Relaxed structures: Fddd TiSi2(001) on Cmc21 Si2N2O(110)

4 cells of TiSi2(001) on 3 of Si2N2O(110), with [100] along [001]; the film is strained by +1.5% and −4.9% in the plane and +0.6% along its normal. The learned potential PET-MAD placed the film on the substrate, for up to three pairs of terminations. DFT then relaxed up to 6 Å on each side of the interface, with the rest of the substrate held and the rest of the film rigid, and the same atoms of each slab alone.

The interface (48 N, 24 O, 96 Si and 24 Ti atoms), relaxed in r2SCAN+rVV10:
192
Lattice="4.8488 0 0 0 15.6522 0 0 0 43.2" pbc="T T F"
N 0.728 2.259 6.727
N 0.728 7.476 6.727
N 0.728 12.693 6.727
Si 2.231 2.621 7.143
Si 2.231 7.838 7.143
Si 2.231 13.056 7.143
O 2.815 4.103 7.253
O 2.815 9.321 7.253
O 2.815 14.538 7.253
N 3.181 1.462 7.885
N 3.181 6.679 7.885
N 3.181 11.897 7.885
Si 0.028 1.683 8.127
Si 0.028 6.901 8.127
Si 0.028 12.118 8.127
Si 2.426 0.007 8.406
Si 2.426 5.224 8.406
Si 2.426 10.442 8.406
N 0.745 0.19 8.694
N 0.745 5.407 8.694
N 0.745 10.624 8.694
O 0.22 2.77 9.361
O 0.22 7.987 9.361
O 0.22 13.204 9.361
Si 4.846 4.314 9.812
Si 4.846 9.531 9.812
Si 4.846 14.749 9.812
N 3.168 4.71 9.87
N 3.168 9.927 9.87
N 3.168 15.145 9.87
N 0.747 4.506 11.351
Si 2.42 4.879 11.414
N 0.747 9.723 11.351
Si 2.42 10.097 11.414
N 0.747 14.941 11.351
Si 2.42 15.314 11.414
O 2.679 1.174 11.944
O 2.679 6.391 11.944
O 2.679 11.609 11.944
N 3.174 3.775 12.505
N 3.174 8.992 12.505
N 3.174 14.21 12.505
Si 4.848 4.005 12.821
Si 4.848 9.223 12.821
Si 4.848 14.44 12.821
Si 2.423 2.328 13.059
Si 2.423 7.545 13.059
Si 2.423 12.763 13.059
N 0.749 2.558 13.375
N 0.749 7.776 13.375
N 0.749 12.993 13.375
O 0.255 5.16 13.935
O 0.255 10.377 13.935
O 0.255 15.595 13.935
Si 4.848 1.455 14.471
N 3.174 1.841 14.536
Si 4.848 6.672 14.471
N 3.174 7.058 14.536
Si 4.848 11.89 14.471
N 3.174 12.275 14.536
N 0.749 1.605 16.012
N 0.749 6.823 16.012
N 0.749 12.04 16.012
Si 2.423 1.991 16.078
Si 2.423 7.208 16.078
Si 2.423 12.426 16.078
O 2.679 3.503 16.613
O 2.679 8.721 16.613
O 2.679 13.938 16.613
N 3.174 0.887 17.173
N 3.174 6.105 17.173
N 3.174 11.322 17.173
Si 4.848 1.118 17.489
Si 4.848 6.335 17.489
Si 4.848 11.553 17.489
Si 2.423 4.658 17.727
Si 2.423 9.875 17.727
Si 2.423 15.093 17.727
N 0.749 4.888 18.043
N 0.749 10.106 18.043
N 0.749 15.323 18.043
O 0.255 2.272 18.604
O 0.255 7.489 18.604
O 0.255 12.707 18.604
Si 4.839 3.785 19.098
Si 4.845 8.994 19.134
N 3.179 4.184 19.187
N 3.172 9.385 19.221
Si 0.007 14.22 19.161
N 3.177 14.617 19.224
N 0.76 3.938 20.598
Si 2.408 4.371 20.706
N 0.757 9.067 20.67
N 0.76 14.389 20.722
Si 2.414 9.523 20.772
Si 2.445 14.769 20.783
O 2.581 5.905 21.211
O 2.594 11.062 21.269
O 2.741 0.611 21.363
N 3.172 3.273 21.794
N 3.165 8.428 21.915
N 3.194 13.658 21.882
Si 0.008 3.445 22.035
Si 0 8.643 22.155
Si 0.012 13.921 22.224
Si 2.43 1.835 22.393
Si 2.433 12.2 22.432
Si 2.405 6.951 22.45
N 0.743 2.007 22.585
N 0.777 12.498 22.82
N 0.751 7.261 22.87
O 0.409 4.615 23.067
O 0.372 9.882 23.12
O 0.244 15.112 23.352
Si 4.846 1.052 23.802
Si 4.846 5.993 23.808
N 3.143 6.228 23.83
Si 4.848 11.299 23.81
N 3.188 11.656 23.849
N 3.203 1.563 23.908
Si 2.875 1.064 25.635
Si 2.955 6.564 25.611
Ti 2.997 11.628 25.801
Si 0.765 2.434 25.917
Ti 3.046 3.706 25.888
Si 0.533 4.968 25.923
Ti 0.578 15.477 25.945
Ti 0.572 7.678 25.953
Si 2.899 8.918 26.005
Si 0.664 10.299 25.995
Si 3.037 14.34 26.038
Si 0.432 12.954 26.117
Ti 4.207 1.798 27.934
Ti 1.81 5.743 27.932
Si 4.214 4.448 28.033
Si 1.805 0.544 28.07
Si 1.8 3.083 28.052
Si 4.197 6.982 28.052
Si 1.776 8.366 28.086
Ti 4.198 9.631 28.066
Si 1.798 10.956 28.074
Si 4.16 12.229 28.105
Ti 1.796 13.565 28.118
Si 4.222 14.826 28.105
Si 0.555 1.129 30.158
Si 3.016 2.491 30.168
Ti 0.572 3.765 30.178
Si 2.977 5.035 30.168
Si 0.585 6.401 30.156
Ti 3 7.673 30.197
Si 0.565 8.94 30.202
Si 2.998 10.303 30.202
Ti 0.573 11.588 30.197
Si 2.989 12.87 30.22
Si 0.563 14.232 30.215
Ti 2.985 15.502 30.209
Si 4.217 0.538 32.304
Ti 1.781 1.807 32.31
Si 4.192 3.078 32.306
Si 1.792 4.451 32.304
Ti 4.206 5.72 32.31
Si 1.768 6.991 32.306
Si 4.217 8.364 32.304
Ti 1.781 9.633 32.31
Si 4.192 10.904 32.306
Si 1.792 12.277 32.304
Ti 4.206 13.546 32.31
Si 1.768 14.817 32.306
Si 3.012 1.131 34.427
Si 0.548 2.486 34.424
Ti 2.993 3.765 34.439
Si 0.588 5.044 34.427
Si 2.972 6.399 34.424
Ti 0.568 7.678 34.439
Si 3.012 8.957 34.427
Si 0.548 10.312 34.424
Ti 2.993 11.591 34.439
Si 0.588 12.87 34.427
Si 2.972 14.225 34.424
Ti 0.568 15.504 34.439
Si 1.869 0.558 36.541
Si 1.692 3.059 36.539
Si 4.293 4.471 36.541
Si 4.117 6.972 36.539
Si 1.869 8.384 36.541
Si 1.692 10.885 36.539
Si 4.293 12.297 36.541
Si 4.117 14.798 36.539
Ti 4.205 1.81 36.579
Ti 1.781 5.723 36.579
Ti 4.205 9.636 36.579
Ti 1.781 13.549 36.579

The strained slab of Fddd TiSi2(001) alone (48 Si and 24 Ti atoms), relaxed in r2SCAN+rVV10:
72
Lattice="4.8488 0 0 0 15.6522 0 0 0 24" pbc="T T F"
Si 2.784 1.034 6.649
Si 0.78 2.501 6.649
Si 0.796 4.994 6.574
Si 2.769 6.367 6.574
Si 2.784 8.86 6.649
Si 0.78 10.326 6.65
Si 0.795 12.82 6.574
Si 2.769 14.193 6.574
Ti 3.169 3.713 6.683
Ti 0.396 7.647 6.683
Ti 3.169 11.539 6.682
Ti 0.396 15.473 6.683
Si 1.743 0.48 8.801
Ti 4.207 1.767 8.759
Si 1.822 3.054 8.801
Si 4.258 4.43 8.809
Si 4.156 6.93 8.809
Si 1.743 8.306 8.801
Ti 4.207 9.593 8.759
Si 1.822 10.881 8.801
Si 4.258 12.256 8.809
Si 4.156 14.756 8.809
Ti 1.783 5.68 8.851
Ti 1.783 13.506 8.851
Si 0.55 1.098 10.929
Si 3.015 2.436 10.929
Ti 0.583 3.731 10.939
Ti 2.982 7.629 10.939
Si 0.55 8.924 10.929
Si 3.015 10.262 10.929
Ti 0.583 11.557 10.939
Ti 2.982 15.456 10.939
Si 3.008 4.984 10.952
Si 0.557 6.376 10.952
Si 3.008 12.811 10.952
Si 0.557 14.202 10.952
Si 4.219 0.498 13.054
Ti 1.783 1.766 13.06
Si 4.194 3.037 13.055
Si 1.794 4.411 13.054
Ti 4.208 5.68 13.06
Si 1.77 6.95 13.055
Si 4.219 8.324 13.054
Ti 1.783 9.592 13.06
Si 4.194 10.864 13.055
Si 1.794 12.237 13.054
Ti 4.208 13.506 13.06
Si 1.77 14.777 13.055
Si 3.014 1.09 15.176
Si 0.55 2.445 15.173
Ti 2.995 3.724 15.188
Si 0.59 5.003 15.176
Si 2.974 6.358 15.173
Ti 0.57 7.637 15.188
Si 3.014 8.916 15.176
Si 0.55 10.271 15.173
Ti 2.995 11.55 15.188
Si 0.59 12.829 15.176
Si 2.974 14.184 15.173
Ti 0.57 15.463 15.188
Si 1.871 0.518 17.291
Ti 4.207 1.77 17.329
Si 1.694 3.018 17.288
Si 4.295 4.431 17.291
Ti 1.783 5.683 17.329
Si 4.119 6.931 17.288
Si 1.871 8.344 17.291
Ti 4.207 9.596 17.329
Si 1.694 10.844 17.288
Si 4.295 12.257 17.291
Ti 1.783 13.509 17.329
Si 4.119 14.757 17.288
